Relaxed structures: R-3m LiCoO2(10-14) on C2/m Al2O3(100)

2 cells of LiCoO2(10-14) on 2 of Al2O3(100), with [1-210] along [001]; the film is strained by +2.9% and +0.1% in the plane and −1.0% along its normal. The learned potential PET-MAD placed the film on the substrate, for up to three pairs of terminations. DFT then relaxed up to 6 Å on each side of the interface, with the rest of the substrate held and the rest of the film rigid, and the same atoms of each slab alone.

The interface (32 Al, 18 Co, 18 Li and 84 O atoms), relaxed in r2SCAN+rVV10:
152
Lattice="0 5.6097 0 -5.8057 0 0 0 0 51.84" pbc="T T F"
O -4.354 1.139 6.588
O -1.451 1.139 6.588
O -4.355 4.311 6.613
O -1.452 4.311 6.613
Al -2.902 5.534 6.846
Al 0 5.534 6.846
Al -4.354 2.719 7.426
Al -1.451 2.719 7.426
O -5.805 2.703 8.441
O -2.902 2.703 8.441
O -5.805 5.559 8.665
O -2.902 5.559 8.665
Al -4.354 5.522 9.632
Al -1.451 5.522 9.632
Al -5.805 2.798 10.323
Al -2.902 2.798 10.323
O -4.354 3.965 10.416
O -1.451 3.965 10.416
O -4.353 1.454 10.521
O -1.451 1.454 10.521
O -2.903 2.636 12.269
O 0 2.636 12.269
O -2.903 0.106 12.397
O 0 0.106 12.397
Al -4.354 1.284 12.439
Al -1.451 1.284 12.439
Al -2.903 4.162 13.207
Al 0 4.162 13.207
O -4.354 4.113 14.189
O -1.451 4.113 14.189
O -4.354 1.406 14.298
O -1.451 1.406 14.298
Al -2.903 1.357 15.279
Al 0 1.357 15.279
Al -4.354 4.235 16.047
Al -1.451 4.235 16.047
O -2.903 5.413 16.089
O 0 5.413 16.089
O -2.903 2.883 16.218
O 0 2.883 16.218
O -4.354 4.061 17.971
O -1.451 4.061 17.971
O -4.354 1.531 18.099
O -1.451 1.531 18.099
Al -2.903 2.709 18.141
Al 0 2.709 18.141
Al -4.354 5.587 18.909
Al -1.451 5.587 18.909
O -2.903 5.538 19.891
O 0 5.538 19.891
O -2.903 2.831 20
O 0 2.831 20
Al -4.354 2.782 20.981
Al -1.451 2.782 20.981
Al -2.903 0.05 21.749
Al 0 0.05 21.749
O -4.354 1.228 21.791
O -1.451 1.228 21.791
O -4.354 4.308 21.919
O -1.451 4.308 21.919
O -2.904 5.485 23.683
O 0 5.483 23.679
O -2.903 2.945 23.797
O -5.805 2.951 23.793
Al -4.351 4.125 23.842
Al -1.454 4.125 23.843
Al -5.805 1.402 24.613
Al -2.902 1.401 24.633
O -4.364 1.375 25.61
O -1.441 1.374 25.606
O -4.349 4.23 25.702
O -1.453 4.23 25.701
Al -5.803 4.207 26.663
Al -2.902 4.208 26.7
Al -4.315 1.395 27.49
Al -1.493 1.395 27.486
O -2.894 2.657 27.54
O -2.894 0.14 27.559
O -0.01 0.125 27.569
O -0.01 2.672 27.556
O -4.487 1.403 29.377
O -1.309 1.403 29.437
Co -5.789 2.826 29.491
Li -2.99 2.917 29.503
O -4.518 4.205 29.517
Li -2.991 5.493 29.509
Co -5.789 5.587 29.494
O -1.288 4.206 29.577
O -0.122 0.011 31.381
Li -4.32 1.402 31.407
Co -1.434 1.401 31.427
O -0.122 2.792 31.378
O -2.729 2.805 31.504
Li -4.343 4.205 31.454
Co -1.419 4.206 31.452
O -2.729 5.607 31.505
O -1.543 1.401 33.319
Li -5.751 0.001 33.406
Li -5.751 2.801 33.406
Co -2.852 2.804 33.406
O -1.546 4.206 33.362
Co -2.852 5.609 33.406
O -4.159 1.401 33.465
O -4.157 4.206 33.47
O -2.974 0.002 35.313
O -2.974 2.807 35.313
Co -4.282 1.4 35.372
Li -1.38 1.403 35.373
O -5.591 2.799 35.431
Co -4.282 4.205 35.372
Li -1.38 4.208 35.373
O -5.591 5.603 35.431
Li -2.813 0.001 37.342
O -4.408 1.404 37.282
Co -5.716 2.803 37.341
Li -2.813 2.806 37.342
O -4.408 4.209 37.282
Co -5.716 5.607 37.341
O -1.219 1.396 37.4
O -1.219 4.201 37.4
O -0.035 0.002 39.251
Li -4.247 1.403 39.311
Co -1.344 1.4 39.31
O -0.035 2.807 39.251
Li -4.247 4.208 39.311
Co -1.344 4.205 39.31
O -2.652 2.799 39.369
O -2.652 5.603 39.369
O -1.469 1.404 41.22
O -1.469 4.209 41.22
Li -5.68 0.001 41.28
O -4.086 1.396 41.338
Li -5.68 2.806 41.28
Co -2.777 2.803 41.279
O -4.086 4.201 41.338
Co -2.777 5.607 41.279
O -2.899 2.802 43.188
O -2.899 5.607 43.188
Co -4.198 1.398 43.261
Li -1.36 1.403 43.28
O -5.491 2.8 43.345
Co -4.198 4.203 43.261
Li -1.36 4.208 43.28
O -5.491 5.605 43.345
O -4.33 1.398 45.174
Co -5.663 2.801 45.165
O -4.33 4.202 45.174
Co -5.663 5.606 45.165
Li -2.654 0.002 45.26
O -1.112 1.398 45.251
Li -2.654 2.806 45.26
O -1.112 4.203 45.251

The strained slab of R-3m LiCoO2(10-14) alone (18 Co, 18 Li and 36 O atoms), relaxed in r2SCAN+rVV10:
72
Lattice="0 5.6097 0 -5.8057 0 0 0 0 30.24" pbc="T T F"
Li -2.95 0.001 7.227
O -4.494 1.399 7.213
Li -2.95 2.805 7.227
O -4.494 4.204 7.213
O -1.264 1.399 7.305
Co -5.739 2.801 7.303
O -1.264 4.204 7.305
Co -5.739 5.606 7.303
O -0.111 2.801 9.133
O -0.111 5.606 9.133
Li -4.261 1.4 9.187
Co -1.402 1.399 9.206
Li -4.261 4.205 9.187
Co -1.402 4.204 9.206
O -2.704 2.801 9.277
O -2.704 5.606 9.277
O -1.522 1.399 11.126
O -1.522 4.204 11.126
O -4.14 1.399 11.239
Li -5.738 2.802 11.198
Co -2.83 2.802 11.181
O -4.14 4.204 11.239
Li -5.738 5.607 11.198
Co -2.83 5.607 11.181
O -2.954 0 13.089
Co -4.262 1.398 13.148
Li -1.359 1.401 13.148
O -2.954 2.804 13.089
Co -4.262 4.203 13.148
Li -1.359 4.206 13.148
O -5.57 2.796 13.207
O -5.57 5.601 13.207
O -4.387 1.402 15.058
Co -5.696 2.8 15.117
Li -2.793 2.803 15.117
O -4.387 4.207 15.058
Co -5.696 5.605 15.117
Li -2.793 5.608 15.117
O -1.198 1.394 15.176
O -1.198 4.199 15.176
O -0.015 0 17.027
O -0.015 2.804 17.027
Li -4.226 1.401 17.086
Co -1.323 1.398 17.086
O -2.632 2.796 17.145
Li -4.226 4.206 17.086
Co -1.323 4.203 17.086
O -2.632 5.601 17.145
O -1.448 1.402 18.996
O -1.448 4.207 18.996
O -4.065 1.394 19.114
Li -5.66 2.803 19.055
Co -2.757 2.8 19.055
O -4.065 4.199 19.114
Li -5.66 5.608 19.055
Co -2.757 5.605 19.055
Co -4.178 1.396 21.037
O -2.878 2.8 20.963
Co -4.178 4.201 21.037
O -2.878 5.604 20.963
Li -1.34 1.4 21.056
O -5.47 2.798 21.121
Li -1.34 4.205 21.056
O -5.47 5.603 21.121
O -4.31 1.395 22.95
Co -5.643 2.799 22.94
O -4.31 4.2 22.95
Co -5.643 5.603 22.94
O -1.091 1.396 23.027
Li -2.633 2.804 23.035
O -1.091 4.201 23.027
Li -2.633 5.609 23.035
